Relaxed structures: Bi(0001) on La2O3(0001) (A-type sesquioxide structure)

The metal film is strained to fit the substrate, and the learned potential PET-MAD placed it. DFT then relaxed the substrate's upper half and the film's two nearest planes, with the rest of the film rigid.

The substrate's slab alone (36 La and 54 O atoms), relaxed in r2SCAN+rVV10:
90
Lattice="11.786 0 0 -5.893 10.207 0 0 0 34.4052" pbc="T T F"
O 0.006 2.272 5.5
O 3.934 2.272 5.5
O 7.863 2.272 5.5
O -1.959 5.675 5.5
O 1.97 5.675 5.5
O 5.899 5.675 5.5
O -3.923 9.077 5.5
O 0.006 9.077 5.5
O 3.934 9.077 5.5
La 1.982 1.147 6.103
La 5.91 1.147 6.103
La 9.839 1.147 6.103
La 0.017 4.549 6.103
La 3.946 4.549 6.103
La 7.875 4.549 6.103
La -1.947 7.951 6.103
La 1.982 7.951 6.103
La 5.91 7.951 6.103
O 1.945 3.388 7.605
O 5.874 3.388 7.605
O 9.803 3.388 7.605
O -0.019 6.79 7.605
O 3.91 6.79 7.605
O 7.838 6.79 7.605
O -1.983 10.193 7.605
O 1.945 10.193 7.605
O 5.874 10.193 7.605
La 0.004 2.271 9.084
La 3.933 2.271 9.084
La 7.861 2.271 9.084
La -1.96 5.673 9.084
La 1.968 5.673 9.084
La 5.897 5.673 9.084
La -3.925 9.076 9.084
La 0.004 9.076 9.084
La 3.933 9.076 9.084
O 1.964 1.134 9.743
O 5.893 1.134 9.743
O 9.822 1.134 9.743
O 0 4.536 9.743
O 3.929 4.536 9.743
O 7.857 4.536 9.743
O -1.964 7.939 9.743
O 1.964 7.939 9.743
O 5.893 7.939 9.743
O 0 2.268 11.527
O 3.929 2.268 11.527
O 7.857 2.268 11.527
O -1.964 5.671 11.527
O 1.964 5.671 11.527
O 5.893 5.671 11.527
O -3.929 9.073 11.527
O 0 9.073 11.527
O 3.929 9.073 11.527
La 1.965 1.132 12.184
La 5.894 1.132 12.184
La 9.822 1.132 12.184
La 0.001 4.534 12.184
La 3.929 4.534 12.184
La 7.858 4.534 12.184
La -1.963 7.937 12.184
La 1.965 7.937 12.184
La 5.894 7.937 12.184
O -0.005 0.007 13.666
O 3.924 0.007 13.666
O 7.852 0.007 13.666
O -1.969 3.409 13.666
O 1.959 3.409 13.666
O 5.888 3.409 13.666
O -3.934 6.812 13.666
O -0.005 6.812 13.666
O 3.924 6.812 13.666
La -0.002 2.256 15.169
La 3.927 2.256 15.169
La 7.856 2.256 15.169
La -1.966 5.658 15.169
La 1.963 5.658 15.169
La 5.891 5.658 15.169
La -3.93 9.061 15.169
La -0.002 9.061 15.169
La 3.927 9.061 15.169
O 1.961 1.128 15.774
O 5.89 1.128 15.774
O 9.818 1.128 15.774
O -0.003 4.53 15.774
O 3.925 4.53 15.774
O 7.854 4.53 15.774
O -1.968 7.933 15.774
O 1.961 7.933 15.774
O 5.89 7.933 15.774

The strained film alone (42 Bi atoms), relaxed in r2SCAN+rVV10:
42
Lattice="11.786 0 0 -5.893 10.207 0 0 0 34.4052" pbc="T T F"
Bi 0.828 0.821 17.883
Bi 5.037 2.279 17.883
Bi 9.247 3.737 17.883
Bi 1.67 5.196 17.883
Bi 5.879 6.654 17.883
Bi -1.697 8.112 17.883
Bi 2.512 9.57 17.883
Bi 10.088 1.308 19.523
Bi 2.511 2.766 19.523
Bi 6.721 4.224 19.523
Bi -0.856 5.682 19.523
Bi 3.353 7.14 19.523
Bi -4.224 8.598 19.523
Bi -0.014 10.056 19.523
Bi 3.355 0.335 22.062
Bi 7.565 1.793 22.062
Bi -0.012 3.251 22.062
Bi 4.197 4.709 22.062
Bi -3.38 6.167 22.062
Bi 0.83 7.625 22.062
Bi 5.039 9.084 22.062
Bi 0.83 0.821 23.674
Bi 5.039 2.279 23.674
Bi 9.248 3.737 23.674
Bi 1.672 5.195 23.674
Bi 5.881 6.653 23.674
Bi -1.696 8.111 23.674
Bi 2.513 9.57 23.674
Bi 10.09 1.307 26.073
Bi 2.513 2.765 26.073
Bi 6.723 4.223 26.073
Bi -0.854 5.681 26.073
Bi 3.355 7.139 26.073
Bi -4.221 8.598 26.073
Bi -0.012 10.056 26.073
Bi 3.355 0.335 27.686
Bi 7.565 1.793 27.686
Bi -0.012 3.251 27.686
Bi 4.197 4.709 27.686
Bi -3.38 6.167 27.686
Bi 0.83 7.625 27.686
Bi 5.039 9.084 27.686
